Relaxed structures: amorphous B76H24 at 1.791 g/cm³

A learned potential made each cell by melting and quenching, and DFT then relaxed it at 0 K.

A cell of the glass, at a fixed density (B91H29), relaxed in r2SCAN+rVV10:
120
Lattice="9.7929 0 0 0 9.7929 0 0 0 9.7929" pbc="T T T"
B 8.023 1.791 0.318
B 5.167 5.576 0.294
B 2.176 4.106 0.384
B 1.64 1.381 0.517
H 8.713 7.229 0.485
B 8.918 0.424 0.607
H 3.54 7.978 0.596
H 5.81 7.992 0.556
B 4.87 1.035 0.689
H 1.015 6.888 0.703
B 9.742 2.06 0.77
B 6.176 6.902 0.842
B 7.767 3.405 0.893
B 7.954 6.404 0.872
H 7.178 9.138 1.241
B 3.189 1.521 1.35
B 3.508 3.401 1.287
B 4.988 4.225 1.259
B 7.382 0.498 1.44
B 0.655 3.945 1.394
B 8.876 4.67 1.441
H 9.543 9.558 1.594
B 0.555 0.767 1.694
B 6.242 3.133 1.685
B 5.983 1.339 1.921
H 4.263 9.04 1.881
B 4.25 0.419 2.074
B 2.281 4.38 2.099
B 5.371 5.972 2.164
H 2.523 5.498 2.428
B 6.96 6.833 2.377
B 8.341 5.793 2.58
B 7.696 4.036 2.733
H 4.428 6.476 2.693
B 0.167 2.161 2.84
B 5.771 4.186 2.943
H 7.005 7.884 2.923
B 3.15 1.267 3.117
B 3.152 3.071 3.106
B 7.021 0.83 3.235
B 1.279 3.58 3.244
B 5.931 2.328 3.277
H 9.192 6.269 3.271
B 0.611 0.569 3.382
B 6.73 5.503 3.399
B 8.679 1.287 3.827
H 6.538 9.692 3.793
B 1.73 2.078 3.884
B 8.666 3.063 3.889
B 4.685 3.481 4.029
H 1.415 7.943 3.973
B 4.458 1.887 4.104
H 4.409 9.036 4.093
B 3.905 0.292 4.293
B 1.077 9.033 4.291
B 2.125 0.556 4.424
B 7.281 2.117 4.408
H 6.61 5.795 4.544
H 8.493 8.652 4.476
B 0.469 3.926 4.621
B 9.274 9.544 4.644
H 9.603 5.017 5.026
H 3.048 5.333 4.997
H 3.565 7.871 5.375
B 8.953 3.928 5.459
H 0.603 6.594 5.58
B 4.734 1.118 5.744
B 4.78 2.902 5.708
H 6.034 8.92 5.734
B 1.931 1.815 5.851
B 6.5 1.899 5.889
B 1.024 9.752 5.923
B 2.834 5.662 6.12
B 8.965 0.612 6.204
B 0.655 3.181 6.333
H 7.93 6.036 6.34
B 5.929 0.121 6.389
B 3.137 7.521 6.422
H 6.571 4.602 6.471
B 3.498 2.078 6.606
B 7.975 4.874 6.606
B 1.288 6.588 6.55
B 0.583 1.38 6.832
B 6.08 3.422 6.779
B 7.474 0.782 7.048
B 1.656 8.519 6.953
B 4.086 6.202 7.103
B 8.784 3.458 7.152
B 1.759 4.812 7.182
B 4.352 3.434 7.3
B 7.377 2.496 7.374
B 4.316 0.48 7.456
B 3.452 4.799 7.603
B 3.204 8.872 7.728
H 9.172 7.89 7.844
B 0.521 7.552 7.909
H 0.786 1.261 7.992
B 4.132 7.543 7.954
B 0.503 3.782 8.071
B 0.722 5.775 8.144
B 6.327 9.763 8.081
B 8.867 4.739 8.256
H 6.769 6.431 8.303
B 3.933 2.088 8.355
B 5.84 2.922 8.49
H 6.456 8.657 8.516
B 7.067 1.421 8.685
B 1.735 8.528 8.733
B 4.047 6.076 8.834
B 5.288 1.167 8.901
B 2.285 5.288 8.965
B 3.144 7.66 9.324
B 6.772 5.941 9.389
B 1.402 6.899 9.372
H 1.432 9.503 9.429
H 9.053 9.443 9.516
B 1.038 2.966 9.556
B 2.819 2.468 9.68
B 6.256 4.045 9.739
B 7.962 4.751 9.651

A cell of the glass, at a fixed density (B93H29), relaxed in r2SCAN+rVV10:
122
Lattice="9.8621 0 0 0 9.8621 0 0 0 9.8621" pbc="T T T"
H 4.034 9.579 0.049
B 6.84 6.936 0.136
H 9.721 2.665 0.213
H 2.177 4.984 0.172
B 6.56 0.622 0.498
B 5.07 9.718 0.603
B 8.268 0.133 0.702
H 3.803 7.017 0.707
B 1.13 7.412 0.745
B 6.066 8.306 0.726
B 7.945 8.282 0.76
B 5.19 2.929 0.983
B 1.739 5.666 1.019
B 9.84 5.84 1.107
H 5.177 5.473 1.157
B 6.84 3.678 1.3
B 9.821 0.398 1.361
B 2.857 6.916 1.419
B 9.344 7.409 1.621
B 5.305 1.272 1.67
H 2.859 1.836 1.67
B 6.825 1.985 1.699
H 0.341 1.408 1.846
B 5.341 4.506 1.831
B 6.654 7.215 1.845
H 2.941 9.428 1.795
B 2.305 8.452 2.017
B 0.639 8.706 1.951
B 3.888 2.234 2.114
B 8.792 9.063 2.13
B 0.893 5.048 2.442
B 2.619 5.512 2.524
B 7.691 3.035 2.709
H 0.72 3.897 2.68
B 3.845 4.225 2.722
H 8.862 2.886 2.754
B 6.849 4.544 2.788
B 9.442 6.144 2.897
B 7.424 6.111 2.986
B 2.857 7.181 3.175
B 9.653 7.781 3.32
B 4.847 1.422 3.403
B 6.668 1.741 3.504
B 5.924 7.628 3.469
B 1.421 8.172 3.528
B 5.319 4.492 3.73
B 1.388 6.259 3.714
H 4.444 0.201 3.784
B 3.845 2.858 3.802
B 8.517 9.09 3.838
B 4.229 7.451 4.147
B 6.799 3.54 4.196
B 5.098 8.986 4.281
B 7.557 0.583 4.385
H 0.29 1.238 4.378
B 8.45 6.068 4.358
H 2.896 2.69 4.509
B 5.387 6.102 4.519
H 1.532 9.023 4.459
B 5.481 2.507 4.595
B 6.838 8.716 4.592
B 6.988 6.951 4.723
B 9.295 0.508 4.757
B 0.13 8.637 4.769
H 0.213 3.237 4.95
H 1.319 5.992 4.854
B 7.667 4.003 5.593
B 4.175 8.472 5.634
B 6.466 1.045 5.781
B 8.23 1.205 5.827
B 9.396 3.658 5.823
B 4.376 6.729 5.807
B 8.768 5.305 5.869
H 3.206 9.066 5.919
B 5.753 9.238 5.944
H 1.877 0.476 6.127
H 3.478 6.072 6.218
B 6.139 6.424 6.181
B 6.987 8.011 6.27
B 5.504 2.315 6.384
B 0.118 8.402 6.414
H 1.396 5.208 6.502
B 9.312 0.129 6.648
B 8.234 2.664 6.581
B 0.298 4.881 6.795
B 5.29 7.811 6.864
B 1.177 9.793 6.912
B 6.791 3.495 6.983
H 4.379 4.411 7.012
B 7.126 5.307 7.01
B 8.37 8.531 7.218
B 5.773 0.831 7.256
H 2.345 7.498 7.447
H 3.279 1.636 7.524
B 5.077 3.58 7.488
B 9.58 3.12 7.592
B 1.381 8.164 7.612
B 4.419 1.866 7.731
H 0.651 2.153 7.746
B 9.029 5.842 7.834
B 9.601 7.432 7.858
B 0.269 0.915 7.979
H 4.966 7.914 8.001
B 8.497 0.223 8.193
B 7.755 2.834 8.346
B 6.493 4.218 8.429
B 7.151 1.176 8.5
B 0.275 4.509 8.462
B 1.504 9.671 8.626
H 1.419 4.54 8.701
B 5.543 1.242 8.929
B 7.403 5.651 8.948
B 8.766 8.529 9.02
H 2.503 0.206 9.115
B 4.806 2.939 9.122
B 0.655 8.201 9.189
B 9.172 3.402 9.332
H 3.687 3.326 9.377
H 5.995 7.737 9.4
B 9.814 0.039 9.454
B 8.976 5.121 9.637
B 7.616 4.043 9.732

A cell of the glass, at a fixed density (B91H29), relaxed in r2SCAN+rVV10:
120
Lattice="9.7929 0 0 0 9.7929 0 0 0 9.7929" pbc="T T T"
B 8.725 0.979 0.139
B 2.481 7.719 0.123
B 8.514 9.008 0.23
B 3.051 9.35 0.364
B 1.435 2.794 0.525
B 6.725 6.455 0.504
B 4.978 6.271 0.582
B 7.158 8.166 0.565
B 5.633 9.368 0.642
B 2.088 4.446 0.711
H 3.989 2.755 0.925
B 0.286 4.413 0.872
B 4.163 7.88 0.95
B 1.469 8.869 1.043
B 7.311 0.202 1.123
B 0.056 2.18 1.219
B 2.951 3.111 1.371
B 2.488 0.283 1.947
B 1.393 5.591 1.949
B 1.686 7.3 1.903
B 4.249 9.436 1.904
B 5.855 0.692 2.011
H 5.544 1.838 2.005
B 5.979 5.903 1.97
B 7.961 8.617 2.023
B 1.793 1.857 2.131
B 9.044 3.466 2.106
B 7.282 7.038 2.063
B 4.335 6.476 2.232
H 7.782 3.64 2.261
B 2.768 4.601 2.286
B 9.755 4.982 2.608
H 3.801 5.312 2.683
B 7.466 0.253 2.838
B 1.622 8.798 2.846
B 9.78 1.984 2.916
B 4.332 8.016 2.969
B 2.769 3.126 3.135
B 8.595 6.238 3.212
B 5.779 7.127 3.172
H 6.208 0.328 3.279
B 6.975 5.796 3.274
B 8.261 4.48 3.412
B 8.539 8.872 3.502
B 3.262 9.361 3.525
B 2.724 7.649 3.584
B 8.877 0.772 3.696
H 3.789 2.861 3.674
B 9.725 3.519 3.722
B 1.517 4.463 3.653
B 1.393 2.541 3.916
B 0.344 9.168 3.981
H 6.152 2.905 4.06
B 9.253 7.53 4.234
H 6.223 6.6 4.256
H 8.772 0.833 4.972
B 6.829 2.906 5.04
B 8.489 3.5 5.045
B 1.633 5.32 5.104
B 2.257 7.015 5.074
B 3.025 0.279 5.246
B 0.556 6.622 5.246
B 1.897 1.694 5.323
H 4.168 5.377 5.346
B 8.133 1.849 5.406
H 4.347 2.431 5.434
H 6.76 5.401 5.368
B 0.704 8.195 5.437
H 5.894 0.75 5.633
B 1.324 0.087 5.82
B 7.24 4.423 5.824
B 3.143 5.721 5.859
B 3.538 1.814 6.011
B 6.585 1.573 6.118
B 8.866 4.33 6.509
B 0.331 5.429 6.478
H 8.279 7.436 6.562
B 0.834 1.595 6.728
B 2.024 4.499 6.652
B 9.469 7.301 6.667
B 9.194 2.453 6.795
B 2.208 2.719 6.801
B 3.12 7.27 6.785
B 2.576 9.008 6.792
B 3.927 0.333 6.927
B 6.223 3.289 6.869
H 5.103 3.647 6.922
H 4.286 7.53 6.856
B 8.027 1.104 6.982
H 4.982 9.616 7.025
H 8.346 9.749 6.995
B 7.388 4.589 7.501
B 1.232 0.023 7.648
B 3.015 5.689 7.594
B 3.454 1.832 7.8
B 6.679 1.775 7.841
H 7.017 5.672 7.812
B 1.369 5.276 8.031
B 0.55 8.216 7.986
H 3.971 5.25 8.123
B 8.777 3.734 8.154
B 0.303 6.522 8.156
B 1.759 1.625 8.263
B 2.877 0.229 8.384
H 5.923 1.111 8.428
B 8.345 2.045 8.434
B 2.086 6.952 8.421
H 4.193 2.452 8.484
H 5.479 7.837 8.464
B 7.111 3.286 8.585
B 9.769 4.842 9.05
H 9.156 6.156 8.998
H 5.279 0.221 9.516
B 0.401 1.523 9.457
H 6.572 3.532 9.626
H 2.638 4.967 9.622
B 5.642 7.703 9.63
H 4.455 5.451 9.729
H 7.373 5.692 9.691
B 0.245 9.482 9.736

A cell of the glass, at a fixed density (B93H29), relaxed in r2SCAN+rVV10:
122
Lattice="9.8621 0 0 0 9.8621 0 0 0 9.8621" pbc="T T T"
B 8.739 0.715 0.145
H 7.044 7.171 0.145
B 4.57 8.996 0.156
B 5.874 4.839 0.372
H 3.498 9.726 0.405
B 2.194 0.07 0.535
H 9.559 6.039 0.513
B 1.095 8.582 0.523
B 6.092 0.143 0.563
B 4.989 3.202 0.624
H 1.506 7.471 0.623
B 1.026 2.708 0.778
H 1.407 3.837 0.77
B 6.27 1.853 1.128
B 9.224 2.217 1.13
H 3.568 5.297 1.137
B 9.434 9.023 1.24
B 7.75 3.014 1.308
B 7.279 6.852 1.267
B 4.552 4.694 1.444
B 7.491 4.939 1.376
B 2.077 1.432 1.508
B 8.839 6.115 1.465
B 5.569 8.96 1.632
B 9.107 0.668 1.922
B 1.119 9.795 1.991
B 6.04 5.647 2.081
H 3.309 7.637 2.074
B 8.68 7.776 2.121
B 4.26 8.314 2.056
B 0.583 1.883 2.294
B 4.317 3.281 2.412
B 5.118 1.817 2.461
H 9.856 4.149 2.537
B 6.132 7.494 2.456
B 3.288 1.786 2.673
B 6.878 2.033 2.724
H 3.13 3.255 2.827
B 9.024 4.935 2.791
H 1 6.445 2.756
B 7.221 3.982 2.854
B 9.693 6.569 2.899
B 4.814 0.033 2.953
B 8.003 0.605 3.254
B 5.296 6.292 3.543
B 7.518 8.471 3.473
H 4.122 6.174 3.614
B 1.719 9.44 3.553
B 6.449 0.291 3.732
B 5.749 3.114 3.674
B 9.073 7.813 3.907
B 0.4 2.229 3.993
H 2.344 6.931 4.005
B 6.328 4.848 4.071
B 2.722 1.058 4.165
B 8.156 4.435 4.213
B 6.077 7.789 4.216
B 3.413 9.263 4.248
B 8.856 1.351 4.513
B 9.003 6.055 4.473
B 2.214 8.002 4.483
B 0.561 8.708 4.647
B 5.261 9.262 4.552
B 0.816 0.622 4.693
B 8.905 3.063 4.838
H 1.304 4.471 4.89
B 6.059 6.304 5.129
B 7.632 7.308 5.064
B 0.734 3.48 5.211
B 5.396 2.485 5.304
H 0.009 5.905 5.264
B 1.65 1.934 5.403
H 3.694 4.292 5.378
B 7.545 5.507 5.351
B 5.936 0.662 5.475
B 3.504 1.762 5.551
B 4.148 0.174 5.664
B 3.18 8.425 5.932
B 4.012 3.35 6.032
B 8.324 1.986 6.124
H 5.353 6.261 6.081
H 7.814 7.866 6.101
B 1.447 8.125 6.103
B 0.562 9.64 6.172
H 3.972 7.649 6.349
B 7.458 0.543 6.453
B 6.553 1.947 6.496
B 9.334 3.309 6.502
H 7.718 5.14 6.468
H 1.11 7.145 6.694
B 9.058 0.391 6.915
B 2.696 2.434 6.864
B 1.074 2.957 6.868
B 3.288 0.712 7.12
B 5.459 3.259 7.079
B 2.075 9.368 7.125
H 6.128 4.211 7.302
B 9.625 2.007 7.527
B 3.751 3.552 7.755
H 1.158 3.952 7.899
H 3.357 4.617 8.111
H 6.211 8.919 8.057
B 6.104 1.736 8.2
B 9.75 3.649 8.152
H 2.089 8.645 8.22
H 8.664 5.949 8.284
B 4.498 0.938 8.396
B 3.095 1.919 8.45
B 9.817 0.669 8.573
B 8.669 4.815 8.655
H 9.08 8.14 8.674
B 5.869 9.849 8.713
B 4.632 2.589 8.915
B 1.402 9.516 8.948
B 0.049 2.176 9.307
H 5.644 5.581 9.328
H 4.303 8.063 9.332
B 9.632 8.993 9.291
B 7.091 1.048 9.518
B 1.827 1.504 9.488
B 6.511 2.843 9.659
B 7.491 4.174 9.702
